Relaxed structures from a DFT study of XeF2 adsorbed on α-cristobalite SiO2(101) with 2.4 OSiMe3 and 2.4 OH per nm²

They can include metastable forms and reference structures, such as a clean host or a free molecule. Learned potentials proposed many of the starting structures, and made any amorphous part.

A slab (C12F2H48O64Si36Xe), relaxed in r2SCAN+rVV10 with the first 40 atoms held:
163
Lattice="12.8567 0 0 -2.0524 12.6918 0 0 0 33" pbc="T T F"
H 7.08 2.814 5
H 3.353 5.987 5
H -0.375 9.16 5
H 8.755 12.333 5
H 1.73 0.184 5.474
H 10.859 3.357 5.474
H 7.132 6.53 5.474
H 3.405 9.703 5.474
O 5.86 1.102 6.332
O 2.133 4.275 6.332
O 11.262 7.448 6.332
O 7.535 10.621 6.332
Si 6.589 2.542 6.355
Si 2.862 5.715 6.355
Si -0.866 8.888 6.355
Si 8.264 12.061 6.355
Si 2.254 0.294 6.843
O 9.267 0.518 6.773
Si 11.383 3.467 6.843
O 5.539 3.691 6.773
Si 7.656 6.64 6.843
O 1.812 6.864 6.773
Si 3.929 9.813 6.843
O 10.941 10.037 6.773
O 0 2.816 6.898
O 9.129 5.989 6.898
O 5.402 9.162 6.898
O 1.675 12.335 6.898
Si 5.232 0.017 7.345
O 2.383 1.84 7.29
Si 1.505 3.19 7.345
O 11.512 5.013 7.29
Si 10.634 6.363 7.345
O 7.785 8.186 7.29
Si 6.907 9.536 7.345
O 4.058 11.358 7.29
O 7.806 2.577 7.414
O 4.078 5.75 7.414
O 0.351 8.923 7.414
O 9.48 12.096 7.414
Si 9.104 1.724 7.832
Si 5.376 4.891 7.844
Si 1.649 8.066 7.844
O 10.412 2.671 7.866
O 6.682 5.843 7.866
O 2.956 9.017 7.866
Si 10.776 11.235 7.852
O -0.773 12.187 7.866
O 5.271 0.636 8.836
O 1.553 3.804 8.844
O 10.682 6.992 8.837
O 6.917 10.155 8.847
O 8.875 1.134 9.308
O 5.17 4.281 9.323
O 1.45 7.473 9.331
O 10.566 10.643 9.341
O 0.498 1.87 10.249
O 9.582 5.064 10.197
O 5.862 8.229 10.242
O 2.122 11.4 10.238
Si 4.833 0.185 10.32
Si 1.13 3.354 10.336
Si 10.239 6.539 10.322
Si 6.489 9.716 10.348
O 11.093 0.588 10.634
Si 9.597 1.172 10.746
O 7.36 3.743 10.728
Si 5.852 4.314 10.786
O 3.619 6.921 10.76
Si 2.12 7.512 10.8
O -0.126 10.105 10.758
Si -1.636 10.673 10.82
O 3.721 1.207 10.889
O 0.015 4.368 10.921
O 9.137 7.56 10.91
O 5.399 10.736 10.97
Si 8.857 4.066 11.247
O 6.104 0.24 11.305
Si 12.552 0.891 11.262
O 9.684 2.681 11.335
O 2.393 3.409 11.34
O 11.507 6.554 11.321
Si 5.117 7.237 11.281
O 7.77 9.755 11.329
Si 1.368 10.419 11.285
O 5.92 5.829 11.356
O 2.165 9.018 11.392
O -1.567 12.183 11.403
O 8.726 0.249 11.725
O 4.981 3.386 11.773
O 1.245 6.582 11.781
O 10.346 9.745 11.807
Si 3.631 2.501 11.855
Si -0.096 5.684 11.855
Si 8.994 8.857 11.874
Si 5.309 12.083 11.861
O 12.463 1.535 12.747
O 8.886 4.706 12.74
O 5.17 7.989 12.702
H 12.094 2.419 12.837
O 1.391 11.045 12.783
H 8.369 5.504 12.89
H 1.051 11.931 12.949
H 7.58 2.278 13.296
O 3.404 1.989 13.363
O -0.298 5.228 13.385
O 8.735 8.367 13.378
O 5.134 11.833 13.445
H 4.648 7.715 13.473
H -0.073 8.19 13.693
H 3.249 5.036 13.935
H 11.043 8.006 13.868
H 6.001 1.897 13.975
H 6.621 6.24 13.967
C 7.071 1.903 14.186
H 6.064 9.66 14.218
H 7.969 12.115 14.166
H 9.955 1.17 14.296
H 4.842 4.417 14.395
C -0.862 7.842 14.369
H 0.722 3.267 14.548
Si 7.698 0.207 14.636
C 9.569 0.243 14.727
C 3.79 4.458 14.691
Si 3.127 2.721 14.838
Si -0.547 6.058 14.81
Si 7.961 8.154 14.827
C 7.195 6.453 14.872
F 3.697 7.739 14.896
H 0.964 1.584 15.005
H 7.261 2.622 14.988
H 10.034 5.12 15.03
H 7.924 5.655 15.024
C 6.668 9.453 15.099
C 1.306 2.605 15.188
Xe 2.707 9.502 15.193
H -0.837 8.482 15.254
H 1.84 6.427 15.381
H 7.134 10.383 15.426
H 3.727 5.007 15.632
C 10.933 5.13 15.646
F 1.729 11.174 15.6
H 6.488 6.404 15.706
H 9.927 0.183 15.758
H 11.255 4.091 15.766
C 0.962 6.041 15.898
H 6.004 9.117 15.902
H 5.105 1.888 16.108
H 3.768 0.732 16.151
C 4.022 1.794 16.174
H 1.089 2.849 16.231
H 9.96 7.572 16.215
C 9.194 8.344 16.209
H 9.689 9.317 16.152
H 3.823 12.281 16.204
H 1.208 5.053 16.281
C 4.911 12.336 16.252
H 10.685 5.514 16.637
H 5.301 11.366 16.561
H 0.767 6.691 16.758
H 7.217 0.366 17.033
H 3.713 2.186 17.147
H 8.663 8.299 17.164

A slab (C12F2H48O64Si36Xe), relaxed in r2SCAN+rVV10 with the first 40 atoms held:
163
Lattice="12.8567 0 0 -2.0524 12.6918 0 0 0 33" pbc="T T F"
H 7.08 2.814 5
H 3.353 5.987 5
H -0.375 9.16 5
H 8.755 12.333 5
H 1.73 0.184 5.474
H 10.859 3.357 5.474
H 7.132 6.53 5.474
H 3.405 9.703 5.474
O 5.86 1.102 6.332
O 2.133 4.275 6.332
O 11.262 7.448 6.332
O 7.535 10.621 6.332
Si 6.589 2.542 6.355
Si 2.862 5.715 6.355
Si -0.866 8.888 6.355
Si 8.264 12.061 6.355
Si 2.254 0.294 6.843
O 9.267 0.518 6.773
Si 11.383 3.467 6.843
O 5.539 3.691 6.773
Si 7.656 6.64 6.843
O 1.812 6.864 6.773
Si 3.929 9.813 6.843
O 10.941 10.037 6.773
O 0 2.816 6.898
O 9.129 5.989 6.898
O 5.402 9.162 6.898
O 1.675 12.335 6.898
Si 5.232 0.017 7.345
O 2.383 1.84 7.29
Si 1.505 3.19 7.345
O 11.512 5.013 7.29
Si 10.634 6.363 7.345
O 7.785 8.186 7.29
Si 6.907 9.536 7.345
O 4.058 11.358 7.29
O 7.806 2.577 7.414
O 4.078 5.75 7.414
O 0.351 8.923 7.414
O 9.48 12.096 7.414
Si 9.102 1.723 7.835
Si 5.377 4.892 7.847
Si 1.647 8.067 7.841
O 10.411 2.668 7.866
O 6.681 5.846 7.865
O 2.956 9.015 7.866
Si 10.777 11.234 7.851
O -0.775 12.19 7.866
O 5.265 0.635 8.837
O 1.54 3.803 8.848
O 10.692 6.998 8.829
O 6.932 10.152 8.85
O 8.866 1.132 9.312
O 5.19 4.296 9.335
O 1.427 7.477 9.323
O 10.585 10.626 9.335
O 9.64 5.047 10.2
Si 4.878 0.182 10.335
O 0.544 1.854 10.275
Si 10.274 6.532 10.315
O 5.898 8.222 10.265
O 2.186 11.391 10.286
Si 1.154 3.349 10.35
Si 6.539 9.703 10.354
O 11.115 0.601 10.573
O 3.643 6.931 10.647
Si 9.615 1.164 10.737
O 7.392 3.781 10.734
Si 5.875 4.325 10.799
Si 2.141 7.503 10.769
O -0.08 10.118 10.751
Si -1.603 10.642 10.808
O 3.765 1.181 10.941
O 9.158 7.534 10.903
O 0.038 4.338 10.977
O 5.443 10.704 11.002
Si 12.557 0.871 11.245
O 6.185 0.252 11.274
O 9.695 2.666 11.337
O 2.442 3.408 11.32
Si 8.895 4.068 11.256
O 11.56 6.568 11.287
Si 5.105 7.227 11.268
O 7.825 9.739 11.326
Si 1.41 10.408 11.316
O 5.91 5.832 11.396
O 2.202 9 11.382
O -1.582 12.153 11.403
O 8.792 0.221 11.739
O 5.022 3.37 11.773
O 1.301 6.553 11.758
O 10.41 9.681 11.793
Si 3.663 2.501 11.87
Si -0.063 5.695 11.86
Si 9.035 8.825 11.882
Si 5.364 12.076 11.864
O 12.433 1.485 12.745
H 12.049 2.362 12.846
O 8.948 4.695 12.75
O 5.026 7.845 12.766
O 1.403 10.992 12.828
H 8.495 5.529 12.907
H 4.657 8.728 12.869
H 1.235 11.921 13.012
O 3.414 2.025 13.387
O -0.286 5.323 13.406
O 8.76 8.28 13.362
O 5.141 11.775 13.423
H 7.55 2.159 13.462
H -0.034 8.384 13.659
H 5.858 1.851 13.855
H 3.505 5.098 13.859
H 11.093 8.107 13.908
F 9.237 11.092 14.024
H 6.661 6.151 14.083
C 6.874 1.8 14.244
H 6.571 10.052 14.216
H 0.809 3.489 14.418
H 5.023 4.351 14.364
C -0.779 7.987 14.356
H 9.773 0.538 14.498
C 3.976 4.495 14.641
Xe -1.796 11.582 14.685
Si 7.365 0.078 14.758
Si 3.171 2.825 14.838
Si -0.35 6.234 14.803
Si 7.988 8.107 14.823
C 7.317 6.372 14.929
H 0.948 1.847 15.046
H 8.08 5.595 15.002
H 2.057 6.761 14.982
H 5.628 8.806 15.035
C 6.591 9.317 15.019
H 6.959 2.503 15.078
C 1.337 2.862 15.136
C 9.138 0.192 15.317
H -0.734 8.607 15.255
H 10.286 5.326 15.394
F 0.025 12.088 15.357
H 3.952 5.076 15.564
C 1.302 6.339 15.649
H 3.195 11.921 15.698
H 7.497 11.944 15.68
H 6.696 6.297 15.826
C 11.266 5.353 15.872
H 11.589 4.318 16.013
H 1.671 5.387 16.023
H 6.7 9.86 15.959
H 9.201 0.929 16.123
H 1.107 3.218 16.143
C 4.224 12.005 16.054
C 3.953 1.909 16.249
H 5.038 1.876 16.192
H 10.06 7.726 16.173
C 9.195 8.383 16.214
H 9.545 9.416 16.245
H 3.573 0.889 16.32
H 4.579 10.997 16.281
H 1.204 7.018 16.501
H 11.16 5.807 16.86
H 4.215 12.578 16.983
H 3.684 2.426 17.176
H 8.675 8.19 17.157

A slab (C12F2H48O64Si36Xe), relaxed in r2SCAN+rVV10 with the first 40 atoms held:
163
Lattice="12.8567 0 0 -2.0524 12.6918 0 0 0 33" pbc="T T F"
H 7.08 2.814 5
H 3.353 5.987 5
H -0.375 9.16 5
H 8.755 12.333 5
H 1.73 0.184 5.474
H 10.859 3.357 5.474
H 7.132 6.53 5.474
H 3.405 9.703 5.474
O 5.86 1.102 6.332
O 2.133 4.275 6.332
O 11.262 7.448 6.332
O 7.535 10.621 6.332
Si 6.589 2.542 6.355
Si 2.862 5.715 6.355
Si -0.866 8.888 6.355
Si 8.264 12.061 6.355
Si 2.254 0.294 6.843
O 9.267 0.518 6.773
Si 11.383 3.467 6.843
O 5.539 3.691 6.773
Si 7.656 6.64 6.843
O 1.812 6.864 6.773
Si 3.929 9.813 6.843
O 10.941 10.037 6.773
O 0 2.816 6.898
O 9.129 5.989 6.898
O 5.402 9.162 6.898
O 1.675 12.335 6.898
Si 5.232 0.017 7.345
O 2.383 1.84 7.29
Si 1.505 3.19 7.345
O 11.512 5.013 7.29
Si 10.634 6.363 7.345
O 7.785 8.186 7.29
Si 6.907 9.536 7.345
O 4.058 11.358 7.29
O 7.806 2.577 7.414
O 4.078 5.75 7.414
O 0.351 8.923 7.414
O 9.48 12.096 7.414
Si 9.102 1.721 7.836
Si 5.377 4.891 7.849
Si 1.648 8.068 7.841
Si 10.777 11.236 7.848
O 10.41 2.669 7.866
O 6.681 5.845 7.866
O 2.957 9.016 7.865
O -0.774 12.189 7.866
O 5.281 0.635 8.836
O 1.532 3.807 8.847
O 10.666 7.001 8.831
O 6.937 10.152 8.847
O 8.872 1.12 9.31
O 5.192 4.292 9.337
O 1.431 7.485 9.326
O 10.581 10.629 9.332
O 9.639 5.04 10.207
Si 4.891 0.167 10.329
O 0.536 1.847 10.255
Si 1.149 3.34 10.347
Si 10.271 6.526 10.323
O 5.925 8.207 10.264
Si 6.555 9.694 10.349
O 2.206 11.373 10.258
O 11.119 0.579 10.582
O 3.654 6.948 10.642
Si 9.62 1.147 10.737
O 7.391 3.771 10.741
O -0.067 10.117 10.716
Si 5.874 4.313 10.804
Si 2.148 7.507 10.771
Si -1.589 10.643 10.795
O 3.77 1.162 10.927
O 0.041 4.323 10.998
O 9.162 7.51 10.961
O 5.453 10.689 10.994
Si 12.565 0.862 11.241
O 6.185 0.23 11.287
O 9.706 2.653 11.325
O 2.445 3.392 11.306
Si 8.9 4.05 11.256
O 11.579 6.566 11.265
Si 5.119 7.224 11.266
O 7.845 9.736 11.312
Si 1.415 10.411 11.296
O 5.905 5.819 11.405
O 2.196 8.999 11.402
O -1.556 12.152 11.395
O 8.786 0.217 11.743
O 5.02 3.354 11.778
O 1.319 6.539 11.75
O 10.44 9.666 11.776
Si 3.661 2.481 11.858
Si -0.055 5.695 11.858
Si 9.054 8.837 11.893
Si 5.37 12.055 11.865
O 12.465 1.498 12.733
H 12.079 2.375 12.825
O 8.962 4.658 12.757
O 5.046 7.845 12.764
O 1.389 11.046 12.79
H 8.476 5.468 12.937
H 4.682 8.73 12.867
H 1.189 11.981 12.9
O 3.392 1.985 13.364
O -0.289 5.361 13.411
O 8.795 8.384 13.408
O 5.155 11.72 13.419
F 9.128 11.511 13.474
H 7.527 2.116 13.603
H -0.005 8.44 13.582
H 5.829 1.744 13.902
H 11.141 8.151 13.917
H 6.739 6.114 14.033
H 3.718 4.997 14.062
C 6.828 1.703 14.336
C -0.711 8.054 14.324
H 6.535 10.009 14.3
H 0.858 3.548 14.382
H 9.732 0.531 14.6
H 5.147 4.107 14.585
Xe 10.759 11.546 14.634
C 4.1 4.309 14.821
Si -0.255 6.311 14.785
H 2.173 6.767 14.769
Si 8.011 8.092 14.842
Si 5.289 12.663 14.792
Si 3.155 2.703 14.856
C 7.385 6.338 14.887
H 0.851 1.906 15.027
H 8.161 5.575 14.967
C 1.325 2.887 15.112
H 5.629 8.701 15.061
C 6.574 9.246 15.076
H 6.852 2.365 15.206
H -0.628 8.702 15.202
C 9.105 0.098 15.382
H 10.413 5.444 15.54
C 1.455 6.405 15.509
H 3.179 11.733 15.676
H 7.489 11.835 15.673
H 4.067 4.828 15.781
H 6.752 6.24 15.775
F -0.483 11.568 15.822
H 1.817 5.458 15.901
C 11.422 5.476 15.956
H 6.655 9.752 16.04
C 4.201 11.831 16.047
H 3.332 0.59 16.12
H 1.114 3.271 16.112
H 11.743 4.444 16.115
H 10.137 7.815 16.139
H 9.136 0.765 16.248
H 4.864 1.475 16.191
C 3.782 1.582 16.194
H 4.577 10.827 16.249
H 1.444 7.128 16.331
C 9.199 8.352 16.255
H 9.426 9.408 16.41
H 11.379 5.968 16.93
H 4.166 12.373 16.994
H 3.49 1.998 17.163
H 8.721 7.992 17.171

A slab (C12F2H48O64Si36Xe), relaxed in r2SCAN+rVV10 with the first 40 atoms held:
163
Lattice="12.8567 0 0 -2.0524 12.6918 0 0 0 33" pbc="T T F"
H 7.08 2.814 5
H 3.353 5.987 5
H -0.375 9.16 5
H 8.755 12.333 5
H 1.73 0.184 5.474
H 10.859 3.357 5.474
H 7.132 6.53 5.474
H 3.405 9.703 5.474
O 5.86 1.102 6.332
O 2.133 4.275 6.332
O 11.262 7.448 6.332
O 7.535 10.621 6.332
Si 6.589 2.542 6.355
Si 2.862 5.715 6.355
Si -0.866 8.888 6.355
Si 8.264 12.061 6.355
Si 2.254 0.294 6.843
O 9.267 0.518 6.773
Si 11.383 3.467 6.843
O 5.539 3.691 6.773
Si 7.656 6.64 6.843
O 1.812 6.864 6.773
Si 3.929 9.813 6.843
O 10.941 10.037 6.773
O 0 2.816 6.898
O 9.129 5.989 6.898
O 5.402 9.162 6.898
O 1.675 12.335 6.898
Si 5.232 0.017 7.345
O 2.383 1.84 7.29
Si 1.505 3.19 7.345
O 11.512 5.013 7.29
Si 10.634 6.363 7.345
O 7.785 8.186 7.29
Si 6.907 9.536 7.345
O 4.058 11.358 7.29
O 7.806 2.577 7.414
O 4.078 5.75 7.414
O 0.351 8.923 7.414
O 9.48 12.096 7.414
Si 9.104 1.723 7.832
Si 5.377 4.891 7.848
Si 1.648 8.067 7.842
O 10.412 2.67 7.866
O 6.681 5.845 7.866
O 2.956 9.015 7.866
Si 10.778 11.235 7.854
O -0.773 12.189 7.865
O 5.285 0.624 8.838
O 1.548 3.809 8.841
O 10.676 6.998 8.833
O 6.916 10.152 8.849
O 8.875 1.125 9.305
O 5.185 4.296 9.337
O 1.418 7.483 9.325
O 10.584 10.651 9.349
O 0.488 1.874 10.244
O 9.553 5.083 10.191
Si 4.833 0.198 10.325
Si 1.107 3.366 10.329
Si 10.223 6.552 10.318
O 5.82 8.259 10.272
O 2.11 11.419 10.277
Si 6.48 9.733 10.35
O 11.087 0.587 10.652
Si 9.593 1.181 10.744
O 3.598 6.925 10.7
O 3.725 1.251 10.843
O 7.349 3.768 10.79
Si 5.844 4.344 10.813
Si 2.099 7.515 10.787
O -0.125 10.112 10.808
Si -1.634 10.681 10.837
O -0.014 4.375 10.901
O 9.125 7.581 10.901
O 5.39 10.758 10.968
O 6.093 0.263 11.327
Si 12.547 0.904 11.268
O 9.693 2.695 11.305
O 2.368 3.43 11.337
Si 8.864 4.08 11.261
O 11.489 6.562 11.317
Si 5.068 7.244 11.285
O 7.75 9.762 11.342
Si 1.375 10.424 11.33
O 5.9 5.861 11.381
O 2.176 9.019 11.386
O -1.576 12.194 11.422
O 8.716 0.277 11.734
Si 3.613 2.525 11.826
O 4.952 3.427 11.796
Si -0.116 5.688 11.846
O 1.229 6.582 11.764
O 10.326 9.759 11.813
Si 8.979 8.863 11.883
Si 5.306 12.105 11.872
O 12.472 1.567 12.749
H 12.078 2.441 12.839
O 8.964 4.695 12.757
O 5.021 7.838 12.795
O 1.411 11.035 12.832
H 4.612 8.697 12.939
H 8.434 5.468 12.973
H 1.204 11.964 12.974
O 3.366 1.964 13.315
O -0.304 5.228 13.374
O 8.716 8.371 13.384
O 5.14 11.784 13.436
H 7.789 2.28 13.605
H -0.077 8.314 13.678
H 6.105 1.845 13.92
H 11.063 7.929 13.853
H 6.668 6.107 14.018
H 9.985 0.421 14.102
H 6.361 9.899 14.225
H 10.529 12.33 14.225
C 7.116 1.817 14.33
C -0.824 7.871 14.345
H 10.222 10.567 14.305
H 3.762 4.849 14.387
H -0.962 11.176 14.389
Si 7.622 0.068 14.736
C 10.856 11.383 14.652
H 0.891 3.147 14.764
H 5.217 3.934 14.784
Si -0.337 6.13 14.783
H 2.085 6.617 14.849
Si 7.955 8.082 14.836
Si 3.25 2.486 14.869
C 7.31 6.332 14.874
C 9.47 0.034 14.985
C 4.168 4.079 15.048
H 8.084 5.569 14.965
C 6.532 9.254 15.086
H 7.13 2.434 15.233
H -0.865 8.498 15.238
H 7.816 11.733 15.197
H 1.067 1.475 15.298
H 5.609 8.702 15.274
C 1.485 2.48 15.392
H 10.336 5.177 15.436
C 1.358 6.194 15.546
F 4.008 1.37 15.73
H 9.739 0.678 15.827
H 6.674 6.238 15.76
H 1.716 5.218 15.868
C 11.326 5.236 15.893
H 6.719 9.895 15.949
F 10.755 11.465 16.043
H 11.674 4.212 16.054
H 4.121 4.462 16.07
H 3.57 12.335 16.085
H 9.995 7.608 16.183
C 9.169 8.315 16.222
C 4.634 12.138 16.21
H 9.583 9.325 16.255
H 1.377 2.794 16.433
H 1.332 6.846 16.424
H 4.769 11.067 16.363
Xe 1.175 10.338 16.826
H 11.229 5.711 16.871
H 4.96 12.655 17.117
H 8.639 8.152 17.166

A slab (C12F2H48O64Si36Xe), relaxed in r2SCAN+rVV10 with the first 40 atoms held:
163
Lattice="12.8567 0 0 -2.0524 12.6918 0 0 0 33" pbc="T T F"
H 7.08 2.814 5
H 3.353 5.987 5
H -0.375 9.16 5
H 8.755 12.333 5
H 1.73 0.184 5.474
H 10.859 3.357 5.474
H 7.132 6.53 5.474
H 3.405 9.703 5.474
O 5.86 1.102 6.332
O 2.133 4.275 6.332
O 11.262 7.448 6.332
O 7.535 10.621 6.332
Si 6.589 2.542 6.355
Si 2.862 5.715 6.355
Si -0.866 8.888 6.355
Si 8.264 12.061 6.355
Si 2.254 0.294 6.843
O 9.267 0.518 6.773
Si 11.383 3.467 6.843
O 5.539 3.691 6.773
Si 7.656 6.64 6.843
O 1.812 6.864 6.773
Si 3.929 9.813 6.843
O 10.941 10.037 6.773
O 0 2.816 6.898
O 9.129 5.989 6.898
O 5.402 9.162 6.898
O 1.675 12.335 6.898
Si 5.232 0.017 7.345
O 2.383 1.84 7.29
Si 1.505 3.19 7.345
O 11.512 5.013 7.29
Si 10.634 6.363 7.345
O 7.785 8.186 7.29
Si 6.907 9.536 7.345
O 4.058 11.358 7.29
O 7.806 2.577 7.414
O 4.078 5.75 7.414
O 0.351 8.923 7.414
O 9.48 12.096 7.414
Si 9.104 1.724 7.83
Si 5.376 4.891 7.846
Si 1.649 8.067 7.842
O 10.411 2.672 7.866
O 6.681 5.844 7.866
O 2.956 9.017 7.866
Si 10.777 11.235 7.855
O -0.774 12.188 7.866
O 5.295 0.643 8.829
O 1.553 3.805 8.843
O 10.667 7.001 8.835
O 6.918 10.145 8.851
O 8.882 1.121 9.303
O 5.178 4.282 9.328
O 1.436 7.475 9.324
O 10.571 10.654 9.349
O 9.495 5.134 10.205
O 2.036 11.472 10.222
Si 4.784 0.238 10.3
O 0.421 1.932 10.27
Si 1.087 3.405 10.336
Si 10.188 6.593 10.323
O 5.784 8.288 10.295
Si 6.454 9.755 10.352
O 11.06 0.577 10.708
Si 9.58 1.207 10.749
O 3.693 1.32 10.785
O 7.33 3.743 10.798
Si 5.834 4.35 10.803
O 3.58 6.936 10.781
Si 2.091 7.557 10.797
O -0.157 10.112 10.823
Si -1.657 10.706 10.841
O -0.015 4.455 10.872
O 9.105 7.647 10.889
O 5.371 10.823 10.911
O 6.017 0.278 11.341
Si 12.528 0.926 11.293
O 9.704 2.731 11.275
Si 8.84 4.096 11.26
O 5.929 5.878 11.325
O 11.439 6.596 11.342
Si 5.071 7.252 11.318
O 2.182 9.082 11.329
Si 1.351 10.464 11.295
O 2.326 3.454 11.372
O 7.706 9.803 11.369
O -1.564 12.229 11.392
O 8.649 0.358 11.746
Si 3.59 2.552 11.828
O 4.923 3.469 11.802
Si -0.139 5.744 11.844
O 1.18 6.675 11.786
O 10.287 9.821 11.834
Si 5.26 12.143 11.832
Si 8.949 8.911 11.895
O 12.466 1.556 12.788
O 8.934 4.679 12.769
O 5.105 7.809 12.83
O 1.412 11.114 12.782
H 12.198 2.475 12.893
H 1.104 12.02 12.898
H 8.387 5.436 13.003
H 4.378 8.319 13.213
O 3.391 1.932 13.295
O -0.309 5.251 13.367
O 8.69 8.407 13.394
O 5.129 11.824 13.412
H 8.102 2.357 13.831
H -0.014 8.34 13.754
H 6.401 1.917 13.973
H 6.67 6.094 13.992
H 11.119 7.994 13.951
H 10.23 0.572 14.213
F 2.959 8.841 14.209
H 6.15 9.74 14.2
H 7.944 11.522 14.296
C 7.381 1.813 14.444
C -0.758 7.884 14.416
H 3.914 4.758 14.454
Si 7.862 0.034 14.618
H 1.068 3.452 14.609
C 7.639 12.472 14.738
Si -0.285 6.126 14.791
H 2.147 6.536 14.765
Si 7.914 8.095 14.831
H 3.26 10.742 14.848
Si 3.277 2.401 14.889
H 5.327 3.794 14.874
C 7.293 6.336 14.857
H 8.086 5.594 14.966
Xe -1.512 11.507 15
H 0.902 1.77 15.092
C 4.274 3.96 15.108
C 6.487 9.256 15.115
C 2.794 9.827 15.202
C 1.478 2.679 15.262
H -0.764 8.465 15.341
H 1.723 9.966 15.344
H 7.344 2.304 15.42
H 10.389 5.201 15.477
C 1.43 6.192 15.514
H 5.638 8.691 15.509
H 3.44 0.062 15.653
H 6.645 6.227 15.732
H 5.018 0.846 15.76
H 6.735 10.027 15.846
H 7.968 12.479 15.78
C 3.947 0.997 15.907
H 1.78 5.246 15.921
C 11.389 5.236 15.916
F 5.119 12.156 15.949
H 11.722 4.205 16.057
H 4.212 4.327 16.136
H 3.274 9.468 16.111
H 9.954 7.597 16.177
C 9.127 8.303 16.226
H 1.328 2.99 16.299
H 1.438 6.928 16.324
H 9.54 9.313 16.256
H 11.318 5.702 16.901
H 3.783 1.178 16.973
H 8.6 8.136 17.171

A slab (C12F2H48O64Si36Xe), relaxed in r2SCAN+rVV10 with the first 40 atoms held:
163
Lattice="12.8567 0 0 -2.0524 12.6918 0 0 0 33" pbc="T T F"
H 7.08 2.814 5
H 3.353 5.987 5
H -0.375 9.16 5
H 8.755 12.333 5
H 1.73 0.184 5.474
H 10.859 3.357 5.474
H 7.132 6.53 5.474
H 3.405 9.703 5.474
O 5.86 1.102 6.332
O 2.133 4.275 6.332
O 11.262 7.448 6.332
O 7.535 10.621 6.332
Si 6.589 2.542 6.355
Si 2.862 5.715 6.355
Si -0.866 8.888 6.355
Si 8.264 12.061 6.355
Si 2.254 0.294 6.843
O 9.267 0.518 6.773
Si 11.383 3.467 6.843
O 5.539 3.691 6.773
Si 7.656 6.64 6.843
O 1.812 6.864 6.773
Si 3.929 9.813 6.843
O 10.941 10.037 6.773
O 0 2.816 6.898
O 9.129 5.989 6.898
O 5.402 9.162 6.898
O 1.675 12.335 6.898
Si 5.232 0.017 7.345
O 2.383 1.84 7.29
Si 1.505 3.19 7.345
O 11.512 5.013 7.29
Si 10.634 6.363 7.345
O 7.785 8.186 7.29
Si 6.907 9.536 7.345
O 4.058 11.358 7.29
O 7.806 2.577 7.414
O 4.078 5.75 7.414
O 0.351 8.923 7.414
O 9.48 12.096 7.414
Si 9.104 1.722 7.835
Si 5.377 4.892 7.846
Si 1.648 8.066 7.838
O 10.41 2.671 7.866
O 6.681 5.846 7.866
O 2.956 9.015 7.866
Si 10.779 11.235 7.854
O -0.774 12.192 7.865
O 5.268 0.627 8.838
O 1.527 3.811 8.842
O 10.676 7.001 8.831
O 6.932 10.163 8.842
O 8.88 1.127 9.312
O 5.189 4.299 9.335
O 1.424 7.458 9.312
O 10.602 10.642 9.349
O 9.604 5.081 10.222
O 5.842 8.259 10.248
Si 4.834 0.215 10.338
O 0.506 1.896 10.303
Si 1.124 3.388 10.348
Si 10.249 6.561 10.324
Si 6.493 9.735 10.337
O 2.108 11.44 10.302
O 11.102 0.593 10.642
Si 9.603 1.173 10.75
O 7.379 3.774 10.746
O 3.631 6.9 10.661
Si 5.875 4.351 10.798
Si 2.14 7.512 10.755
O -0.108 10.109 10.837
Si -1.616 10.681 10.837
O 3.747 1.28 10.875
O 0.011 4.396 10.949
O 9.141 7.579 10.911
O 5.398 10.757 10.944
O 6.125 0.281 11.303
Si 12.553 0.901 11.291
O 9.699 2.684 11.325
O 2.411 3.479 11.315
Si 8.88 4.075 11.265
O 11.527 6.604 11.308
Si 5.094 7.239 11.257
O 2.244 9.025 11.309
O 7.762 9.766 11.332
Si 1.404 10.411 11.343
O 5.945 5.869 11.365
O -1.567 12.193 11.419
O 8.739 0.258 11.746
Si 3.639 2.567 11.838
O 4.995 3.447 11.798
O 1.272 6.609 11.764
O 10.337 9.767 11.818
Si -0.083 5.734 11.857
Si 8.99 8.871 11.878
Si 5.315 12.098 11.852
O 12.433 1.525 12.787
O 8.932 4.679 12.769
O 5.025 7.841 12.764
H 12.034 2.396 12.877
H 8.441 5.486 12.949
H 4.612 8.701 12.888
O 1.492 10.938 12.861
H 0.864 11.57 13.236
O 3.379 2.083 13.346
O -0.285 5.344 13.406
O 8.717 8.386 13.38
O 5.122 11.736 13.404
H 7.658 2.228 13.642
H -0.018 8.445 13.566
H 5.955 1.78 13.8
H 11.132 8.116 13.89
H -1.602 10.769 14.117
H 6.745 6.114 14.196
H 9.808 0.392 14.338
C 6.924 1.757 14.3
H 3.872 4.993 14.327
C -0.719 8.042 14.303
H 6.376 9.948 14.283
F -0.352 12.361 14.304
H 10.49 12.354 14.463
Si 7.409 0.017 14.747
H 0.95 3.474 14.684
H 5.284 4.026 14.747
H 2.193 6.754 14.677
C -1.529 11.695 14.686
Si -0.232 6.308 14.769
Si 3.256 2.665 14.87
Si 7.997 8.143 14.854
C 4.243 4.224 15.008
H 8.259 5.635 15.007
C 7.451 6.368 14.993
H 5.596 8.619 15.13
C 6.502 9.226 15.088
C 9.225 0.035 15.192
H 6.85 2.368 15.203
H -0.664 8.691 15.181
H 1.01 1.809 15.257
C 1.48 2.788 15.348
C 1.498 6.408 15.446
H 7.562 11.753 15.487
H 10.459 5.441 15.576
F 3.942 1.571 15.814
H 1.866 5.463 15.841
H -1.459 11.49 15.754
H 3.232 12.046 15.769
H 6.903 6.254 15.933
H 9.396 0.73 16.019
H 4.216 4.636 16.02
C 11.473 5.492 15.979
H 6.578 9.78 16.025
H 9.588 9.586 16.081
C 4.276 12.022 16.089
H 11.8 4.467 16.169
H 10.114 7.902 16.155
C 9.242 8.553 16.176
H 1.521 7.141 16.258
H 4.537 10.991 16.33
H 1.362 3.141 16.375
H 11.435 6.014 16.937
H 4.354 12.62 17
H 8.771 8.453 17.158
Xe 8.422 3.525 17.812
